Relaxed surfaces of Te18Mg17Rb2 (Cmm2)

Miller indices refer to the conventional cell with roughly a = 9.1 Å, b = 9.1 Å, c = 29.9 Å. A slab's termination, or an adsorbate's site, needn't be the most stable one. Unless it was free, the lattice is the bulk crystal's, which may come from another functional.

A (001) slab (17 Mg, 2 Rb and 18 Te atoms), relaxed in r2SCAN+rVV10 with the first 24 atoms held:
37
Lattice="6.483 0 0 -0.0095 6.483 0 0 0 43.1119" pbc="T T F"
Te 1.617 1.62 12.778
Te 4.856 4.863 12.778
Mg 3.241 0 14.309
Mg -0.005 3.241 14.309
Te 4.859 1.621 15.967
Te 1.614 4.862 15.967
Mg 0 0 17.499
Mg 3.237 3.241 17.501
Te 1.618 1.62 19.158
Te 4.856 4.863 19.158
Mg 3.241 0 20.69
Mg -0.005 3.241 20.69
Te 4.856 1.624 22.348
Te 1.617 4.859 22.348
Mg 0 0 23.871
Mg 3.237 3.241 23.891
Te 1.611 1.613 25.539
Te 4.862 4.87 25.539
Mg 3.241 0 27.071
Mg -0.005 3.241 27.071
Te 4.826 1.654 28.729
Te 1.647 4.829 28.729
Mg 0 0 30.172
Mg 3.237 3.241 30.339
Rb 1.618 1.621 8.166
Rb 4.855 4.862 8.166
Te 4.86 1.621 9.515
Te 1.614 4.862 9.515
Mg 0 0 11.184
Mg 3.237 3.241 11.186
Te 1.556 1.558 31.863
Te 4.918 4.925 31.863
Mg 3.241 0 33.548
Mg -0.005 3.241 33.548
Mg 0 0 34.114
Te 4.73 1.75 35.054
Te 1.744 4.733 35.054

A (201) slab (51 Mg, 6 Rb and 54 Te atoms), relaxed in r2SCAN+rVV10 with the first 37 atoms held:
111
Lattice="9.175 0 0 4.5875 30.3942 0 0 0 28.9041" pbc="T T F"
Te 2.298 4.055 12.478
Te 6.877 4.055 12.478
Te 4.588 20.234 12.618
Te 9.175 20.231 12.638
Mg 4.588 5.646 12.721
Mg 9.175 5.643 12.721
Mg 6.881 21.747 12.859
Mg 11.469 21.747 12.859
Te 2.295 10.425 13.45
Te 6.88 10.425 13.45
Te 4.588 26.56 13.511
Mg 4.588 11.941 13.681
Mg 9.175 11.939 13.68
Te 9.175 26.536 13.671
Mg 6.881 28.212 13.844
Mg 11.469 28.212 13.844
Te 6.876 16.733 14.411
Te 11.474 16.733 14.411
Rb 4.588 2.152 14.516
Rb 9.175 2.156 14.495
Mg 9.175 18.239 14.641
Mg 4.588 18.258 14.644
Te 4.588 6.927 15.234
Te 9.175 6.927 15.232
Te 6.834 23.041 15.373
Te 11.516 23.041 15.373
Mg 2.294 8.44 15.464
Mg 6.881 8.44 15.464
Mg 9.175 24.468 15.59
Mg 4.588 24.633 15.616
Te 4.588 13.234 16.196
Te 9.175 13.234 16.194
Mg 9.175 28.157 16.153
Te 6.807 29.4 16.342
Te 11.543 29.4 16.342
Mg 2.294 14.749 16.426
Mg 6.881 14.749 16.426
Te 2.294 5.07 7.637
Te 6.881 5.07 7.637
Te 4.588 20.809 7.964
Te 9.175 20.785 7.952
Mg 4.588 6.337 8.309
Mg 9.175 6.336 8.311
Te 9.175 26.883 8.73
Te 2.293 11.084 8.763
Te 6.882 11.084 8.763
Mg 6.89 21.835 8.838
Mg 11.46 21.835 8.838
Te 4.588 27.351 9.148
Mg 4.588 12.224 9.639
Mg 9.175 12.227 9.641
Rb 4.588 3.055 9.771
Rb 9.175 3.051 9.772
Te 6.881 17.371 9.755
Te 11.469 17.371 9.755
Mg 7.16 28.249 9.833
Mg 11.19 28.249 9.833
Mg 4.588 18.845 10.001
Mg 9.175 18.842 10.007
Te 4.588 7.686 10.756
Te 9.175 7.685 10.759
Mg 2.294 9.234 10.841
Mg 6.881 9.234 10.841
Te 6.887 23.74 10.903
Te 11.463 23.74 10.903
Mg 4.588 25.228 11.002
Mg 9.175 25.253 10.995
Mg 4.588 28.905 11.539
Te 4.588 13.972 11.783
Te 9.175 13.974 11.786
Mg 6.88 15.568 11.753
Mg 11.47 15.568 11.753
Te 7.001 30.117 11.806
Te 11.349 30.117 11.806
Te 4.588 19.64 17.129
Te 9.175 19.655 17.107
Te 2.284 3.377 17.203
Te 6.891 3.377 17.203
Mg 9.175 4.989 17.293
Mg 4.588 4.963 17.367
Mg 6.877 21.205 17.501
Mg 11.473 21.205 17.501
Te 2.291 9.729 17.966
Te 6.884 9.729 17.966
Te 9.175 25.946 18.034
Te 4.588 25.91 18.13
Mg 4.588 11.238 18.234
Mg 9.175 11.243 18.235
Mg 4.588 17.357 18.526
Mg 9.175 17.38 18.522
Mg 6.813 27.607 18.48
Mg 11.537 27.607 18.48
Rb 4.588 1.132 18.882
Te 6.887 16.011 19.055
Te 11.463 16.011 19.055
Mg 2.308 7.35 19.39
Mg 6.867 7.35 19.39
Mg 4.588 23.595 19.569
Mg 9.175 23.638 19.569
Rb 9.175 2.188 19.764
Te 9.175 6.068 19.949
Te 4.588 6.067 19.993
Te 6.898 22.247 20.066
Te 11.452 22.247 20.066
Mg 2.292 13.532 20.339
Mg 6.883 13.532 20.339
Te 7.138 28.917 20.825
Te 11.212 28.917 20.825
Te 4.588 12.263 20.861
Te 9.175 12.259 20.865
Mg 4.588 28.574 21.021

A (100) slab (51 Mg, 6 Rb and 54 Te atoms), relaxed in r2SCAN+rVV10 with the first 37 atoms held:
111
Lattice="9.175 0 0 0 30.0471 0 0 0 27.433" pbc="T T F"
Te 4.588 26.505 12.531
Rb 0 2.528 12.623
Rb 4.588 2.528 12.601
Te 0 7.356 12.613
Te 4.588 7.356 12.61
Mg 2.294 8.887 12.612
Mg 6.881 8.887 12.612
Te 0 13.736 12.613
Te 4.588 13.736 12.611
Mg 2.294 15.268 12.612
Mg 6.881 15.268 12.612
Te 0 20.117 12.622
Te 4.588 20.117 12.601
Mg 2.294 21.649 12.612
Mg 6.881 21.649 12.612
Mg 2.294 28.189 12.612
Mg 6.881 28.189 12.612
Te 0 26.505 12.693
Te 2.298 4.102 14.902
Te 6.877 4.102 14.902
Mg 0 5.708 14.902
Mg 4.588 5.712 14.902
Te 2.295 10.545 14.902
Te 6.88 10.545 14.902
Mg 0 12.077 14.902
Mg 4.588 12.079 14.902
Te 2.299 16.927 14.902
Te 6.876 16.927 14.902
Mg 0 18.449 14.902
Mg 4.588 18.469 14.902
Te 2.341 23.307 14.902
Te 6.834 23.307 14.902
Mg 0 24.75 14.902
Mg 4.588 24.917 14.902
Mg 0 28.483 14.902
Te 2.368 29.74 14.902
Te 6.807 29.74 14.902
Rb 0 3.663 7.465
Rb 4.588 3.678 7.454
Te 0 7.282 7.799
Te 4.588 7.291 7.798
Te 0 26.085 7.787
Te 0 13.601 7.867
Te 4.588 13.604 7.867
Te 0 19.936 7.865
Te 4.588 19.962 7.867
Te 4.588 26.627 8.109
Mg 2.292 8.515 8.568
Mg 6.883 8.515 8.568
Mg 2.293 14.864 8.568
Mg 6.882 14.864 8.568
Mg 2.285 21.188 8.568
Mg 6.89 21.188 8.568
Mg 2.013 27.594 8.71
Mg 7.162 27.594 8.71
Te 2.295 4.18 10.054
Te 6.88 4.18 10.054
Mg 0 5.821 10.304
Mg 4.588 5.824 10.302
Mg 0 12.167 10.258
Mg 4.588 12.166 10.257
Mg 0 18.52 10.275
Mg 4.588 18.52 10.263
Te 2.289 23.305 10.343
Te 6.886 23.305 10.343
Mg 4.588 24.831 10.285
Mg 0 24.857 10.313
Mg 4.588 28.562 10.252
Te 2.163 29.77 10.301
Te 7.012 29.77 10.301
Te 2.293 10.58 10.353
Te 6.882 10.58 10.353
Te 2.294 16.953 10.361
Te 6.881 16.953 10.361
Te 0 26.565 17.046
Te 0 7.46 17.111
Te 4.588 7.466 17.111
Te 0 13.775 17.128
Te 4.588 13.776 17.13
Te 0 20.166 17.111
Te 4.588 20.158 17.135
Te 4.588 26.489 17.145
Mg 2.292 8.967 17.299
Mg 6.883 8.967 17.299
Mg 2.293 15.336 17.28
Mg 6.882 15.336 17.28
Mg 2.295 21.738 17.293
Mg 6.88 21.738 17.293
Mg 2.409 28.242 17.306
Mg 6.766 28.242 17.306
Rb 4.588 2.619 17.486
Rb 0 2.422 17.676
Mg 0 18.093 18.944
Mg 0 11.688 18.956
Mg 4.588 11.685 18.954
Mg 4.588 18.077 18.953
Mg 0 24.544 18.962
Mg 4.588 24.463 18.973
Mg 0 5.743 19.335
Mg 4.588 5.783 19.36
Te 2.041 29.747 19.473
Te 7.134 29.747 19.473
Te 2.289 16.82 19.626
Te 6.886 16.82 19.626
Te 2.267 23.213 19.628
Te 6.908 23.213 19.628
Te 2.293 10.457 19.66
Te 6.882 10.457 19.66
Te 2.305 4.478 19.885
Te 6.87 4.478 19.885
Mg 4.588 29.722 19.95

A (113) slab (34 Mg, 4 Rb and 36 Te atoms), relaxed in r2SCAN+rVV10 with the first 40 atoms held:
74
Lattice="6.483 0 0 0.0284 35.7923 0 0 0 29.9365" pbc="T T F"
Te 1.626 4.326 12.053
Mg 6.492 13.661 12.307
Te 4.836 34.625 12.425
Te 1.63 23.057 12.588
Te 4.869 11.494 12.836
Mg 6.507 32.471 12.898
Mg 3.256 20.788 13.059
Mg 6.488 9.222 13.295
Te 4.941 30.146 13.392
Te 1.636 18.615 13.579
Te 4.865 7.056 13.824
Mg 6.502 27.823 13.751
Rb 1.611 1.246 13.915
Mg 3.251 16.34 14.041
Mg 6.483 4.792 14.289
Te 4.845 25.713 14.356
Te 1.627 14.174 14.568
Te 4.857 2.562 14.779
Mg 6.497 23.458 14.787
Mg 3.246 11.902 15.029
Te 1.695 32.921 15.058
Te 4.881 21.287 15.321
Te 1.624 9.734 15.556
Mg 3.26 30.709 15.62
Mg 6.492 19.011 15.77
Mg 6.502 30.956 15.779
Mg 3.241 7.46 16.016
Te 1.58 28.447 16.017
Te 4.866 16.85 16.306
Te 1.617 5.295 16.544
Mg 3.256 26.202 16.563
Rb 4.891 35.268 16.649
Mg 6.488 14.579 16.762
Mg 3.237 3.033 17.012
Te 1.666 23.988 17.021
Te 4.865 12.411 17.291
Te 1.616 0.803 17.496
Mg 3.251 21.697 17.508
Mg 6.483 10.138 17.749
Te 4.826 31.102 17.867
Te 4.94 33.837 8.007
Te 4.681 29.123 8.781
Mg 5.926 31.525 8.906
Te 4.731 24.704 9.697
Mg 6.054 27.061 9.884
Te 1.78 0.857 10.055
Mg 3.239 34.314 10.146
Mg 6.438 34.743 10.131
Te 1.589 31.968 10.623
Te 4.687 20.275 10.741
Mg 6.038 22.628 10.86
Mg 3.225 29.745 11.023
Rb 4.892 2.52 11.071
Te 1.695 27.472 11.586
Te 4.813 15.77 11.704
Mg 6.033 18.188 11.828
Mg 3.324 25.211 12.027
Mg 2.516 6.671 12.605
Mg 5.334 28.194 17.558
Mg 2.756 17.218 18.039
Te 1.535 19.627 18.124
Te 4.879 7.943 18.224
Mg 0.126 5.827 18.845
Mg 2.748 12.747 18.994
Te 5.078 3.587 19.131
Te 1.419 15.108 19.097
Rb 1.929 33.353 19.069
Mg 0.206 1.376 19.78
Mg 2.821 8.28 20.006
Te 1.445 10.623 20.074
Te 4.518 35.525 20.655
Mg 3.02 3.873 20.839
Te 1.581 6.165 21.193
Te 2.428 1.301 21.724

A (113) slab (51 Mg, 6 Rb and 54 Te atoms), relaxed in r2SCAN+rVV10 with the first 41 atoms held:
111
Lattice="6.483 0 0 0.0284 35.7923 0 0 0 35.3789" pbc="T T F"
Te 4.857 2.562 14.779
Mg 6.497 23.458 14.787
Mg 3.246 11.902 15.029
Te 1.695 32.921 15.058
Te 4.881 21.287 15.321
Te 1.624 9.734 15.556
Mg 3.26 30.709 15.62
Mg 6.492 19.011 15.77
Mg 6.502 30.956 15.779
Mg 3.241 7.46 16.016
Te 1.58 28.447 16.017
Te 4.866 16.85 16.306
Te 1.617 5.295 16.544
Mg 3.256 26.202 16.563
Rb 4.891 35.268 16.649
Mg 6.488 14.579 16.762
Mg 3.237 3.033 17.012
Te 1.666 23.988 17.021
Te 4.865 12.411 17.291
Te 1.616 0.803 17.496
Mg 3.251 21.697 17.508
Mg 6.483 10.138 17.749
Te 4.826 31.102 17.867
Te 1.621 19.534 18.03
Te 4.859 7.972 18.278
Mg 6.497 28.948 18.341
Mg 3.246 17.265 18.501
Mg 6.478 5.699 18.737
Te 4.931 26.623 18.835
Te 1.627 15.092 19.021
Mg 6.492 24.3 19.194
Te 4.856 3.533 19.267
Rb 1.629 33.515 19.357
Mg 3.241 12.818 19.484
Mg 6.474 1.269 19.731
Te 4.836 22.19 19.798
Te 1.618 10.651 20.011
Mg 6.488 19.935 20.23
Te 4.876 34.831 20.221
Mg 3.237 8.379 20.472
Te 1.685 29.398 20.5
Te 5.029 33.644 7.89
Te 4.735 28.999 8.775
Mg 6.034 31.378 8.854
Te 4.779 24.623 9.719
Te 1.921 0.71 9.833
Mg 6.111 26.972 9.904
Mg 0.063 34.666 9.931
Mg 3.367 34.203 10.037
Te 1.705 31.86 10.55
Te 4.726 20.201 10.7
Rb 4.902 2.558 10.821
Mg 6.076 22.532 10.866
Mg 3.306 29.647 11.023
Te 4.714 15.795 11.684
Te 1.708 27.425 11.651
Mg 6.067 18.133 11.848
Te 1.416 4.305 12.033
Mg 3.3 25.142 11.986
Te 5.015 34.599 12.317
Te 1.669 22.97 12.605
Te 4.652 11.385 12.68
Mg 6.026 13.72 12.843
Mg 0.151 32.469 12.776
Mg 3.327 20.734 13.028
Te 4.96 30.158 13.391
Rb 1.616 0.791 13.576
Te 1.667 18.555 13.581
Te 4.718 6.971 13.723
Mg 6.027 9.368 13.822
Mg 6.481 27.83 13.788
Mg 3.173 4.6 13.968
Mg 3.31 16.321 14.012
Mg 6.454 4.805 14.269
Te 4.828 25.681 14.312
Te 1.641 14.14 14.558
Te 4.859 17.742 20.723
Te 1.601 6.208 20.981
Mg 3.157 27.085 21.043
Mg 0.042 15.573 21.325
Mg 6.489 27.393 21.348
Mg 3.261 3.971 21.467
Te 1.363 24.955 21.567
Te 4.893 13.331 21.677
Te 1.668 1.787 21.981
Rb 4.971 31.646 21.993
Mg 3.376 22.621 22.231
Mg 0.037 11.139 22.312
Mg 3.338 35.312 22.428
Mg 2.768 18.206 22.479
Te 1.491 20.586 22.531
Te 4.892 8.903 22.666
Te 1.722 33.035 22.899
Mg 5.146 24.682 23.208
Mg 0.053 6.714 23.294
Te 4.67 27.6 23.328
Mg 2.808 13.711 23.429
Te 1.495 16.086 23.613
Te 4.919 4.496 23.68
Mg 0.176 2.364 24.246
Mg 2.816 9.256 24.429
Te 5.126 0.117 24.55
Te 1.503 11.639 24.598
Rb 1.97 29.968 24.762
Mg 0.294 33.71 25.143
Mg 2.863 4.807 25.459
Te 1.518 7.182 25.597
Te 4.618 32.067 26.091
Mg 3.063 0.415 26.249
Te 1.606 2.687 26.624
Te 2.509 33.61 27.108

A (201) slab (51 Mg, 6 Rb and 54 Te atoms), relaxed in r2SCAN+rVV10 with the first 44 atoms held:
111
Lattice="9.175 0 0 4.5875 30.3942 0 0 0 29.6344" pbc="T T F"
Mg 9.175 29.538 12.438
Te 4.588 14.614 12.481
Te 9.175 14.615 12.478
Te 2.219 0.387 12.627
Te 6.956 0.387 12.627
Mg 6.881 16.13 12.711
Mg 11.469 16.13 12.711
Te 2.29 4.746 13.292
Te 6.885 4.746 13.292
Te 9.175 20.924 13.431
Mg 4.588 6.333 13.534
Mg 9.175 6.337 13.535
Te 4.588 20.921 13.452
Mg 6.881 22.437 13.672
Mg 11.469 22.437 13.672
Te 2.293 11.115 14.263
Te 6.882 11.115 14.263
Te 9.175 27.25 14.324
Mg 4.588 12.629 14.494
Mg 9.175 12.632 14.494
Te 4.588 27.226 14.484
Mg 6.881 28.902 14.658
Mg 11.469 28.902 14.658
Te 6.886 17.424 15.225
Te 11.464 17.424 15.225
Rb 4.588 2.846 15.308
Rb 9.175 2.843 15.33
Mg 4.588 18.929 15.454
Mg 9.175 18.948 15.457
Te 4.588 7.618 16.045
Te 9.175 7.617 16.048
Te 6.929 23.731 16.186
Te 11.421 23.731 16.186
Mg 2.294 9.13 16.277
Mg 6.881 9.13 16.277
Mg 4.588 25.158 16.404
Mg 9.175 25.323 16.429
Te 4.588 13.924 17.007
Te 9.175 13.924 17.009
Mg 4.588 28.848 16.966
Mg 6.881 15.439 17.239
Mg 11.469 15.439 17.239
Te 6.956 30.091 17.156
Te 11.394 30.091 17.156
Te 4.588 15.167 7.838
Te 9.175 15.169 7.839
Te 2.294 6.67 8.112
Te 6.881 6.67 8.112
Mg 6.88 16.237 8.71
Mg 11.47 16.237 8.71
Te 4.588 21.482 8.732
Te 9.175 21.512 8.744
Mg 4.588 7.9 8.863
Mg 9.175 7.902 8.861
Te 2.294 11.692 9.586
Te 6.881 11.692 9.586
Mg 6.87 22.606 9.6
Mg 11.48 22.606 9.6
Te 4.588 27.585 9.555
Mg 4.588 13.195 9.854
Mg 9.175 13.195 9.853
Te 9.175 28.014 9.966
Rb 4.588 4.647 10.249
Rb 9.175 4.655 10.249
Mg 6.621 28.955 10.641
Mg 11.729 28.955 10.641
Te 6.882 18.138 10.764
Te 11.469 18.138 10.764
Mg 9.175 19.671 10.845
Mg 4.588 19.669 10.855
Te 9.175 8.391 11.648
Te 4.588 8.39 11.651
Mg 2.294 9.94 11.653
Mg 6.881 9.94 11.653
Te 6.868 24.425 11.705
Te 11.482 24.425 11.705
Mg 9.175 25.922 11.819
Mg 4.588 25.979 11.823
Te 4.588 20.269 17.927
Te 9.175 20.255 17.948
Te 2.3 4.061 17.989
Te 6.875 4.061 17.989
Mg 4.588 5.634 18.089
Mg 9.175 5.617 18.141
Mg 6.885 21.796 18.287
Mg 11.465 21.796 18.287
Mg 4.588 11.62 18.373
Mg 9.175 11.613 18.369
Te 4.588 26.639 18.844
Te 2.296 10.294 18.952
Te 6.879 10.294 18.952
Te 9.175 26.597 18.95
Mg 4.588 17.897 19.342
Mg 9.175 17.878 19.35
Mg 6.946 28.285 19.286
Mg 11.404 28.285 19.286
Rb 9.175 1.818 19.706
Te 6.876 16.523 19.818
Te 11.474 16.523 19.818
Mg 2.288 7.766 20.156
Mg 6.887 7.766 20.156
Mg 9.175 24.233 20.334
Mg 4.588 24.279 20.333
Rb 4.588 2.534 20.381
Te 4.588 6.573 20.807
Te 9.175 6.588 20.833
Te 6.864 22.912 20.833
Te 11.486 22.912 20.833
Te 6.649 29.642 21.613
Te 11.701 29.642 21.613
Mg 9.175 29.16 21.842

A (021) slab (51 Mg, 6 Rb and 54 Te atoms), relaxed in r2SCAN+rVV10 with the first 37 atoms held:
111
Lattice="9.1616 0 0 -4.5808 30.3953 0 0 0 29.0249" pbc="T T F"
Mg 0 6.339 12.485
Mg 4.581 6.335 12.485
Mg -2.29 22.44 12.623
Mg 2.29 22.44 12.623
Te 2.292 7.964 12.734
Te 6.87 7.964 12.734
Te 4.581 24.086 12.827
Te 0 24.072 12.92
Mg 0 12.633 13.447
Mg 4.581 12.631 13.446
Mg -2.29 28.904 13.61
Mg 2.29 28.904 13.61
Te 2.292 14.271 13.697
Te 6.87 14.271 13.697
Te 0 0.054 13.771
Te 4.581 0.031 13.918
Mg 0 18.949 14.411
Mg 4.581 18.93 14.408
Te 0 4.402 14.506
Te 4.581 4.401 14.514
Te -2.301 20.579 14.66
Te 2.301 20.579 14.66
Mg 2.29 9.131 15.232
Mg 6.871 9.131 15.232
Mg 4.581 25.159 15.359
Mg 0 25.324 15.384
Te 0 10.771 15.482
Te 4.581 10.771 15.483
Te -2.371 26.894 15.624
Te 2.371 26.894 15.624
Mg 4.581 28.849 15.922
Mg -2.29 15.44 16.195
Mg 2.29 15.44 16.195
Te 0 17.08 16.441
Rb 2.279 2.499 16.54
Rb 6.882 2.499 16.54
Te 4.581 17.078 16.451
Te 2.297 8.797 8.096
Te 6.865 8.797 8.096
Te 0 25.017 8.193
Te 4.581 25.105 8.244
Mg 0 7.397 8.718
Mg 4.581 7.376 8.724
Mg -2.308 23.702 8.678
Mg 2.308 23.702 8.678
Te 0 0.857 8.837
Te 2.289 15.13 8.943
Te 6.873 15.13 8.943
Te 4.581 0.581 9.032
Mg -2.458 29.757 9.109
Mg 2.458 29.757 9.109
Mg 0 13.667 9.412
Mg 4.581 13.671 9.413
Te 4.581 5.029 10.035
Te 0 5.055 10.03
Te -2.292 21.274 9.991
Te 2.292 21.274 9.991
Mg 0 19.782 10.389
Mg 4.581 19.786 10.412
Mg 2.292 9.796 10.64
Mg 6.87 9.796 10.64
Mg 0 25.914 10.816
Te 4.581 11.445 10.95
Mg 4.581 26.056 10.852
Te 0 11.442 10.95
Te -2.231 27.634 11.061
Te 2.231 27.634 11.061
Mg 0 29.594 11.333
Mg -2.287 15.979 11.547
Mg 2.287 15.979 11.547
Rb 2.27 3.067 11.934
Rb 6.892 3.067 11.934
Te 0 17.643 11.929
Te 4.581 17.631 11.927
Mg 0 5.62 17.03
Mg 4.581 5.639 17.017
Te 0 23.314 17.223
Te 2.285 7.25 17.253
Te 6.876 7.25 17.253
Mg -2.295 21.604 17.29
Mg 2.295 21.604 17.29
Te 4.581 23.302 17.339
Mg 0 11.921 18.048
Mg 4.581 11.922 18.048
Te 2.29 13.535 18.179
Te 6.871 13.535 18.179
Mg -2.252 27.912 18.396
Mg 2.252 27.912 18.396
Te 4.581 29.462 18.55
Te 0 29.502 18.629
Te 0 3.72 19.032
Te 4.581 3.753 19.016
Mg 0 18.421 19.046
Mg 4.581 18.44 19.051
Mg 2.29 9.018 19.32
Mg 6.872 9.018 19.32
Te -2.28 20.002 19.393
Te 2.28 20.002 19.393
Mg 0 24.678 19.552
Mg 4.581 24.886 19.562
Te 0 10.209 20.209
Te 4.581 10.208 20.207
Mg -2.292 15.377 20.225
Mg 2.292 15.377 20.225
Te -2.217 26.014 20.476
Te 2.217 26.014 20.476
Rb 2.326 1.753 20.637
Rb 6.836 1.753 20.637
Te 0 16.527 21.082
Te 4.581 16.537 21.08
Mg 0 28.064 21.137

A (021) slab (51 Mg, 6 Rb and 54 Te atoms), relaxed in r2SCAN+rVV10 with the first 37 atoms held:
111
Lattice="9.1616 0 0 -4.5808 30.3953 0 0 0 29.0152" pbc="T T F"
Mg 0 18.238 12.485
Mg 4.581 18.257 12.488
Te 0 3.708 12.591
Te 4.581 3.71 12.583
Te -2.28 19.887 12.737
Te 2.28 19.887 12.737
Mg 2.29 8.439 13.309
Mg 6.871 8.439 13.309
Mg 0 24.467 13.436
Mg 4.581 24.632 13.461
Te 0 10.078 13.56
Te 4.581 10.078 13.559
Te -2.209 26.202 13.701
Te 2.209 26.202 13.701
Mg 0 28.156 13.999
Mg 2.29 14.747 14.272
Mg 6.871 14.747 14.272
Te 0 16.386 14.528
Te 4.581 16.387 14.518
Rb 2.301 1.807 14.617
Rb 6.86 1.807 14.617
Mg 0 4.954 15.097
Mg 4.581 4.95 15.097
Mg -2.29 21.055 15.235
Mg 2.29 21.055 15.235
Te 2.292 6.58 15.346
Te 6.87 6.58 15.346
Te 4.581 22.701 15.439
Te 0 22.687 15.532
Mg 0 11.248 16.058
Mg 4.581 11.246 16.058
Mg -2.29 27.52 16.222
Mg 2.29 27.52 16.222
Te 2.292 12.886 16.309
Te 6.87 12.886 16.309
Te 4.581 29.064 16.383
Te 0 29.042 16.53
Te 0 4.26 8.128
Te 4.581 4.353 8.12
Te -2.302 20.846 8.074
Te 2.302 20.846 8.074
Mg 4.581 19.475 8.525
Mg 0 19.517 8.559
Te 0 10.939 8.802
Te 4.581 10.939 8.804
Mg 4.581 29.366 8.84
Te -2.339 27.071 8.864
Te 2.339 27.071 8.864
Mg 2.291 9.469 9.281
Mg 6.871 9.469 9.281
Mg 4.581 25.644 9.387
Mg 0 25.765 9.486
Te 0 17.074 9.854
Te 4.581 17.066 9.867
Rb 2.316 2.307 10.102
Rb 6.845 2.307 10.102
Mg -2.287 15.58 10.265
Mg 2.287 15.58 10.265
Mg 0 5.559 10.525
Mg 4.581 5.592 10.533
Mg -2.294 21.794 10.685
Mg 2.294 21.794 10.685
Te 2.281 7.253 10.822
Te 6.88 7.253 10.822
Te 0 23.372 10.918
Te 4.581 23.411 10.988
Mg 0 11.781 11.4
Mg 4.581 11.786 11.401
Mg -2.346 28.178 11.446
Mg 2.346 28.178 11.446
Te 2.288 13.437 11.8
Te 6.873 13.437 11.8
Te 0 29.664 11.794
Te 4.581 29.727 11.789
Te 0 2.949 17.13
Te 4.581 2.962 17.134
Mg 0 17.438 17.156
Mg 4.581 17.43 17.154
Te -2.293 19.139 17.181
Te 2.293 19.139 17.181
Mg 2.29 7.782 17.884
Mg 6.872 7.782 17.884
Te 0 9.363 18.072
Te 4.581 9.362 18.074
Mg 4.581 23.715 18.067
Mg 0 23.813 18.075
Te -2.337 25.546 18.312
Te 2.337 25.546 18.312
Mg 4.581 27.389 18.523
Mg 0 4.994 18.888
Mg 4.581 5.003 18.895
Mg 2.29 14.249 18.899
Mg 6.872 14.249 18.899
Rb 2.309 1.123 19.103
Rb 6.853 1.123 19.103
Te 0 15.805 19.241
Te 4.581 15.801 19.242
Mg -2.282 20.785 19.34
Mg 2.282 20.785 19.34
Te 2.287 5.98 20.006
Te 6.874 5.98 20.006
Mg 0 11.229 20.104
Mg 4.581 11.232 20.103
Te 4.581 22.031 20.198
Te 0 22.1 20.181
Mg -2.09 27.236 20.599
Mg 2.09 27.236 20.599
Te 2.29 12.366 20.962
Te 6.872 12.366 20.962
Te 4.581 28.35 21.064
Te 0 28.74 21.189

A (010) slab (51 Mg, 6 Rb and 54 Te atoms), relaxed in r2SCAN+rVV10 with the first 37 atoms held:
111
Lattice="9.1616 0 0 0 30.0471 0 0 0 27.4433" pbc="T T F"
Te 4.581 29.74 12.538
Te 0 4.102 12.616
Te 4.581 4.102 12.608
Mg 2.29 8.887 12.612
Mg 6.871 8.887 12.612
Te 0 10.545 12.613
Te 4.581 10.545 12.611
Mg 2.29 15.268 12.612
Mg 6.871 15.268 12.612
Te 0 16.927 12.617
Te 4.581 16.927 12.607
Mg 2.29 21.649 12.612
Mg 6.871 21.649 12.612
Te 4.581 23.307 12.565
Mg 2.29 28.189 12.612
Mg 6.871 28.189 12.612
Te 0 23.307 12.659
Te 0 29.74 12.687
Rb 2.301 2.528 14.906
Rb 6.86 2.528 14.906
Mg 0 5.712 14.906
Mg 4.581 5.708 14.906
Te 2.292 7.356 14.906
Te 6.87 7.356 14.906
Mg 0 12.079 14.906
Mg 4.581 12.077 14.906
Te 2.292 13.736 14.906
Te 6.87 13.736 14.906
Mg 4.581 18.449 14.906
Mg 0 18.469 14.906
Te 2.301 20.117 14.906
Te 6.861 20.117 14.906
Mg 4.581 24.75 14.906
Mg 0 24.917 14.906
Te 2.371 26.505 14.906
Te 6.79 26.505 14.906
Mg 4.581 28.483 14.906
Te 4.581 29.818 7.677
Te 0 10.711 7.836
Te 4.581 10.71 7.838
Te 0 29.515 7.798
Te 0 17.053 7.86
Te 4.581 17.058 7.862
Te 0 23.428 7.852
Te 4.581 23.506 7.888
Te 0 4.222 8.046
Te 4.581 4.284 8.03
Mg 2.466 28.325 8.075
Mg 6.696 28.325 8.075
Mg 2.29 9.365 8.504
Mg 6.872 9.365 8.504
Mg 2.291 15.714 8.524
Mg 6.871 15.714 8.524
Mg 2.302 22.12 8.525
Mg 6.86 22.12 8.525
Rb 2.321 2.309 10.136
Rb 6.841 2.309 10.136
Mg 0 12.034 10.238
Mg 4.581 12.035 10.238
Mg 0 18.418 10.241
Mg 4.581 18.425 10.242
Mg 0 5.702 10.334
Mg 4.581 5.727 10.339
Te 2.284 7.365 10.343
Te 6.878 7.365 10.343
Te 2.29 13.688 10.348
Te 6.872 13.688 10.348
Te 2.288 20.079 10.337
Te 6.873 20.079 10.337
Mg 0 24.742 10.253
Mg 4.581 24.874 10.259
Te 2.232 26.518 10.309
Te 6.929 26.518 10.309
Mg 0 28.451 10.269
Te 0 23.283 17.125
Te 0 4.109 17.203
Te 4.581 4.076 17.22
Mg 2.293 8.906 17.23
Mg 6.869 8.906 17.23
Te 0 10.531 17.195
Te 4.581 10.535 17.197
Te 0 16.889 17.177
Te 4.581 16.891 17.19
Te 4.581 23.273 17.222
Te 0 29.71 17.211
Mg 2.291 15.244 17.262
Mg 6.871 15.244 17.262
Mg 2.292 21.626 17.264
Mg 6.87 21.626 17.264
Mg 2.191 28.079 17.423
Mg 6.971 28.079 17.423
Te 4.581 29.6 17.355
Mg 0 6.332 18.717
Mg 4.581 6.315 18.715
Mg 0 12.577 18.997
Mg 4.581 12.581 18.999
Mg 0 18.925 18.99
Mg 4.581 18.946 18.987
Mg 4.581 25.36 19.016
Rb 2.238 2.172 19.088
Rb 6.924 2.172 19.088
Mg 0 25.207 19.057
Te 2.295 7.523 19.622
Te 6.867 7.523 19.622
Te 2.289 13.903 19.67
Te 6.873 13.903 19.67
Te 2.283 20.27 19.655
Te 6.879 20.27 19.655
Te 2.242 26.562 19.771
Te 6.92 26.562 19.771
Mg 0 29.166 20.422
